Relaxed structures: Hg3PI3

In Hg3PI3, one Hg atom in 12 (2-fold site) was replaced by Zn, Cd or Tl. All runs used one cell of 28 atoms, in which the atoms and the lattice relaxed.

Zn substituting for Hg (2-fold site) in Hg3PI3 (Pm), 1 in 12, relaxed in r2SCAN (VASP):
28
Lattice="-7.3269 0 7.4452 7.52 0 7.6911 -7.4235 9.0402 -0.123" pbc="T T T"
Hg -3.304 4.417 1.211
P -1.128 0 2.131
I -4.828 6.876 2.666
Hg -8.241 6.805 2.995
Hg -0.817 2.235 3.118
I -8.466 6.722 5.913
I -1.042 2.318 6.036
I -0.997 6.784 6.062
I -4.623 4.499 6.371
I -4.49 0 6.583
I 2.664 0 6.577
Hg -7.05 0 7.584
Hg -7.015 4.55 7.693
Hg 0.192 0 7.777
Hg 0.408 4.49 7.816
Hg -3.208 4.623 8.779
Hg 4.078 0 9.024
Zn -3.636 0 9.107
P -1.342 0 9.652
P -8.416 4.533 9.669
P -0.992 4.507 9.792
I -4.731 2.165 10.234
I -4.845 6.752 10.223
I 2.578 2.288 10.346
Hg -8.27 6.865 10.55
Hg -0.847 2.175 10.673
I -0.9 2.256 13.63
I -4.527 4.541 13.94

Zn substituting for Hg (2-fold site) in Hg3PI3 (Pm), 1 in 12, relaxed in PBEsol (VASP):
28
Lattice="-7.2035 0 7.4317 7.3674 0 7.6516 -7.2854 8.9232 -0.1099" pbc="T T T"
Hg -3.35 4.388 1.371
P -1.086 0 2.105
I -4.741 6.781 2.776
Hg -7.944 6.707 2.945
Hg -0.658 2.216 3.055
I -8.345 6.648 5.837
I -1.059 2.276 5.947
I -1.009 6.701 5.975
I -4.515 4.438 6.416
I -4.4 0 6.635
I 2.635 0 6.607
Hg -7.026 0 7.455
Hg -7.027 4.482 7.503
Hg 0.087 0 7.628
Hg 0.258 4.441 7.613
Hg -3.268 4.535 8.913
Zn -3.592 0 9.137
Hg 3.927 0 9.103
P -1.302 0 9.612
P -8.249 4.474 9.596
P -0.964 4.449 9.706
I -4.659 2.142 10.318
I -4.787 6.669 10.324
I 2.499 2.254 10.434
Hg -7.979 6.768 10.473
Hg -0.694 2.155 10.583
I -0.927 2.222 13.517
I -4.433 4.485 13.958

Cd substituting for Hg (2-fold site) in Hg3PI3 (Pm), 1 in 12, relaxed in r2SCAN (VASP):
28
Lattice="-7.3338 0 7.3679 7.6418 0 7.7233 -7.4878 9.0656 -0.1777" pbc="T T T"
Hg -3.34 4.463 1.201
P -1.141 0 2.137
I -4.946 6.777 2.652
Hg -8.326 6.817 2.94
Hg -0.838 2.249 3.118
I -8.47 6.772 5.869
I -0.982 2.293 6.047
I -0.984 6.777 6.056
I -4.614 0 6.322
I -4.607 4.503 6.329
I 2.829 0 6.541
Hg -7.092 0 7.502
Hg -7.018 4.548 7.617
Hg 0.386 0 7.769
Hg 0.47 4.518 7.794
Hg -3.186 4.603 8.747
Cd -3.569 0 8.963
Hg 4.196 0 9.028
P -8.449 4.543 9.573
P -1.126 0 9.656
P -0.961 4.523 9.75
I -4.805 6.777 10.139
I -4.792 2.289 10.198
I 2.683 2.289 10.317
Hg -8.209 6.857 10.472
Hg -0.721 2.209 10.65
I -0.83 2.288 13.602
I -4.453 4.562 13.875

Cd substituting for Hg (2-fold site) in Hg3PI3 (Pm), 1 in 12, relaxed in PBEsol (VASP):
28
Lattice="-7.2342 0 7.3706 7.4702 0 7.6587 -7.3522 8.9488 -0.144" pbc="T T T"
Hg -3.378 4.423 1.358
P -1.101 0 2.106
I -4.859 6.683 2.786
Hg -8.047 6.723 2.914
Hg -0.695 2.226 3.058
I -8.37 6.689 5.817
I -1.018 2.259 5.961
I -1.016 6.697 5.966
I -4.532 0 6.38
I -4.529 4.441 6.38
I 2.771 0 6.556
Hg -7.087 0 7.388
Hg -7.046 4.481 7.452
Hg 0.246 0 7.606
Hg 0.306 4.468 7.596
Hg -3.26 4.526 8.873
Cd -3.57 0 9.014
Hg 4.02 0 9.084
P -8.307 4.484 9.523
P -1.124 0 9.598
P -0.955 4.465 9.667
I -4.767 6.696 10.247
I -4.741 2.265 10.301
I 2.585 2.253 10.391
Hg -7.958 6.763 10.412
Hg -0.606 2.186 10.556
I -0.898 2.252 13.481
I -4.411 4.507 13.894

Tl substituting for Hg (2-fold site) in Hg3PI3 (Pm), 1 in 12, spin-polarized, relaxed in r2SCAN (VASP):
28
Lattice="-7.2802 0 7.1908 7.8168 0 7.7663 -7.5485 9.1027 -0.2877" pbc="T T T"
Hg -3.444 4.605 1.205
P -1.168 0 2.192
I -5.069 6.819 2.461
Hg -8.453 6.81 2.844
Hg -0.905 2.293 3.131
I -4.867 0 5.786
I -8.435 6.89 5.799
I -0.887 2.213 6.086
I -0.99 6.759 6.082
I -4.545 4.507 6.177
I 3.073 0 6.417
Hg -6.956 4.528 7.445
Hg -6.948 0 7.485
Hg 0.592 4.575 7.733
Hg 0.725 0 7.801
Tl -3.089 0 8.403
Hg -3.176 4.498 8.684
Hg 4.45 0 8.88
P -8.461 4.559 9.348
P -0.913 4.543 9.636
P -0.619 0 9.805
I -4.801 2.284 9.939
I -4.704 6.803 9.889
I 2.845 2.3 10.177
Hg -8.061 6.776 10.373
Hg -0.513 2.327 10.661
I -0.721 2.344 13.56
I -4.276 4.596 13.655

Tl substituting for Hg (2-fold site) in Hg3PI3 (Pm), 1 in 12, spin-polarized, relaxed in PBEsol (VASP):
28
Lattice="-7.2 0 7.2181 7.6365 0 7.7004 -7.4183 8.9967 -0.2411" pbc="T T T"
Hg -3.431 4.507 1.317
P -1.118 0 2.121
I -4.98 6.677 2.682
Hg -8.157 6.745 2.82
Hg -0.739 2.252 3.061
I -8.343 6.775 5.754
I -4.684 0 5.917
I -0.925 2.221 5.995
I -0.993 6.705 5.983
I -4.475 4.462 6.254
I 2.978 0 6.47
Hg -7.024 0 7.289
Hg -6.987 4.48 7.323
Hg 0.475 0 7.568
Hg 0.431 4.517 7.564
Tl -3.306 0 8.669
Hg -3.213 4.49 8.776
Hg 4.215 0 8.996
P -8.323 4.505 9.35
P -0.905 4.492 9.591
P -0.757 0 9.656
I -4.762 2.32 10.141
I -4.678 6.739 10.051
I 2.74 2.258 10.292
Hg -7.832 6.725 10.303
Hg -0.414 2.271 10.544
I -0.774 2.292 13.442
I -4.257 4.535 13.713
